Relaxed crystal structures

ScSe5 (Cmcm), relaxed in r2SCAN+rVV10:
{"group": "Cmcm", "cell": {"a": 3.52, "b": 14.296, "c": 12.259}, "sites": [["Sc", "4c", 0, 0.1765, 0.25], ["Se", "4c", 0, 0.82, 0.25], ["Se", "8f", 0, 0.2835, 0.0632], ["Se", "8f", 0, 0.449, 0.6554]]}

ScNb3Se6 (P6322), relaxed in r2SCAN+rVV10:
{"group": "P6_322", "cell": {"a": 6.037, "c": 13.412}, "sites": [["Sc", "2c", "1/3", "2/3", 0.25], ["Nb", "2a", 0, 0, 0], ["Nb", "4f", "1/3", "2/3", 1.0009], ["Se", "12i", 0.3336, 0.0065, 0.3758]]}

ScGe2SbSe5 (P3m1), relaxed in r2SCAN+rVV10:
{"group": "P3m1", "cell": {"a": 3.944, "c": 15.964}, "sites": [["Se", "1a", 0, 0, 0.09], ["Sc", "1b", "1/3", "2/3", 0.1735], ["Se", "1c", "2/3", "1/3", 0.2795], ["Ge", "1a", 0, 0, 0.3894], ["Se", "1b", "1/3", "2/3", 0.4851], ["Ge", "1c", "2/3", "1/3", 0.5934], ["Se", "1a", 0, 0, 0.6883], ["Sb", "1b", "1/3", "2/3", 0.8146], ["Se", "1c", "2/3", "1/3", 0.9113]]}

Sc2Ge2Se5 (P-3m1), relaxed in r2SCAN+rVV10:
{"group": "P-3m1", "cell": {"a": 3.908, "c": 15.88}, "sites": [["Se", "1a", 0, 0, 0], ["Ge", "2d", "1/3", "2/3", 0.1021], ["Se", "2d", "2/3", "1/3", 0.2067], ["Sc", "2c", 0, 0, 0.3186], ["Se", "2d", "1/3", "2/3", 0.4006]]}

Sc2GeSe4 (R-3m), relaxed in r2SCAN+rVV10:
{"group": "R-3m", "cell": {"a": 3.89, "c": 37.963}, "sites": [["Ge", "3a", 0, 0, 0], ["Sc", "6c", 0, 0, 0.4239], ["Se", "6c", 0, 0, 0.1251], ["Se", "6c", 0, 0, 0.2897]]}

Sc2SnSe4 (R-3m), relaxed in r2SCAN+rVV10:
{"group": "R-3m", "cell": {"a": 3.952, "c": 38.958}, "sites": [["Sn", "3a", 0, 0, 0], ["Sc", "6c", 0, 0, 0.4266], ["Se", "6c", 0, 0, 0.1261], ["Se", "6c", 0, 0, 0.285]]}

YScSnSe4 (R3m), relaxed in r2SCAN+rVV10:
{"group": "R3m", "cell": {"a": 4.058, "c": 39.21}, "sites": [["Sn", "3a", 0, 0, 0], ["Sc", "3a", 0, 0, 0.4243], ["Y", "3a", 0, 0, 0.5715], ["Se", "3a", 0, 0, 0.1217], ["Se", "3a", 0, 0, 0.2862], ["Se", "3a", 0, 0, 0.7134], ["Se", "3a", 0, 0, 0.869]]}

ScInSnSe4 (R3m), relaxed in vdW-DF3-opt2:
{"group": "R3m", "cell": {"a": 3.993, "c": 38.69}, "sites": [["Sn", "3a", 0, 0, 0], ["Sc", "3a", 0, 0, 0.4273], ["In", "3a", 0, 0, 0.571], ["Se", "3a", 0, 0, 0.1273], ["Se", "3a", 0, 0, 0.2867], ["Se", "3a", 0, 0, 0.7169], ["Se", "3a", 0, 0, 0.8699]]}

Sc7InSn4Se16 (R3m), relaxed in r2SCAN+rVV10:
{"group": "R3m", "cell": {"a": 7.92, "c": 39.165}, "sites": [["Sn", "3a", 0, 0, 0], ["Sn", "9b", 0.4997, 0.5003, 0.0078], ["Sc", "3a", 0, 0, 0.4315], ["Sc", "9b", 0.5002, 0.4998, 0.4327], ["In", "3a", 0, 0, 0.5495], ["Sc", "9b", 0.4947, 0.5053, 0.583], ["Se", "3a", 0, 0, 0.1317], ["Se", "9b", 0.4997, 0.5003, 0.1323], ["Se", "3a", 0, 0, 0.2925], ["Se", "9b", 0.5009, 0.4991, 0.2912], ["Se", "3a", 0, 0, 0.7223], ["Se", "9b", 0.5016, 0.4984, 0.7217], ["Se", "3a", 0, 0, 0.8809], ["Se", "9b", 0.4827, 0.5173, 0.878]]}

PbSc2Se4 (R-3m), relaxed in vdW-DF3-opt2:
{"group": "R-3m", "cell": {"a": 3.963, "c": 39.131}, "sites": [["Pb", "3a", 0, 0, 0], ["Sc", "6c", 0, 0, 0.428], ["Se", "6c", 0, 0, 0.1275], ["Se", "6c", 0, 0, 0.2825]]}

Sc5InSn3Se12 (P3m1), relaxed in r2SCAN+rVV10:
{"group": "P3m1", "cell": {"a": 3.964, "c": 38.959}, "sites": [["Sn", "1a", 0, 0, 0], ["Se", "1c", "2/3", "1/3", 0.0488], ["Sc", "1b", "1/3", "2/3", 0.0934], ["Se", "1a", 0, 0, 0.1262], ["Se", "1c", "2/3", "1/3", 0.2073], ["Sc", "1b", "1/3", "2/3", 0.2398], ["Se", "1a", 0, 0, 0.2848], ["Sn", "1c", "2/3", "1/3", 0.3328], ["Se", "1b", "1/3", "2/3", 0.3813], ["Sc", "1a", 0, 0, 0.4259], ["Se", "1c", "2/3", "1/3", 0.4586], ["Se", "1b", "1/3", "2/3", 0.5398], ["Sc", "1a", 0, 0, 0.5723], ["Se", "1c", "2/3", "1/3", 0.6173], ["Sn", "1b", "1/3", "2/3", 0.6653], ["Se", "1a", 0, 0, 0.7138], ["Sc", "1c", "2/3", "1/3", 0.7584], ["Se", "1b", "1/3", "2/3", 0.7912], ["Se", "1a", 0, 0, 0.8714], ["In", "1c", "2/3", "1/3", 0.9054], ["Se", "1b", "1/3", "2/3", 0.9531]]}

Sc2SnSe4 (Cmcm), relaxed in r2SCAN+rVV10:
{"group": "Cmcm", "cell": {"a": 3.899, "b": 12.9, "c": 13.403}, "sites": [["Sn", "4c", 0, 0.4073, 0.25], ["Sc", "8f", 0, 0.139, 0.062], ["Se", "4b", 0, 0.5, 0], ["Se", "4c", 0, 0.0613, 0.25], ["Se", "8f", 0, 0.2316, 0.615]]}

Sc2SnSe4 (Pnma), relaxed in r2SCAN+rVV10:
{"group": "Pnma", "cell": {"a": 9.448, "b": 3.891, "c": 19.058}, "sites": [["Sc", "4c", 0.0025, 0.25, 0.0923], ["Sc", "4c", 0.3472, 0.25, 0.969], ["Sn", "4c", 0.1662, 0.25, 0.7122], ["Se", "4c", 0.0012, 0.25, 0.415], ["Se", "4c", 0.1315, 0.25, 0.2155], ["Se", "4c", 0.1636, 0.25, 0.8609], ["Se", "4c", 0.3338, 0.25, 0.5288]]}
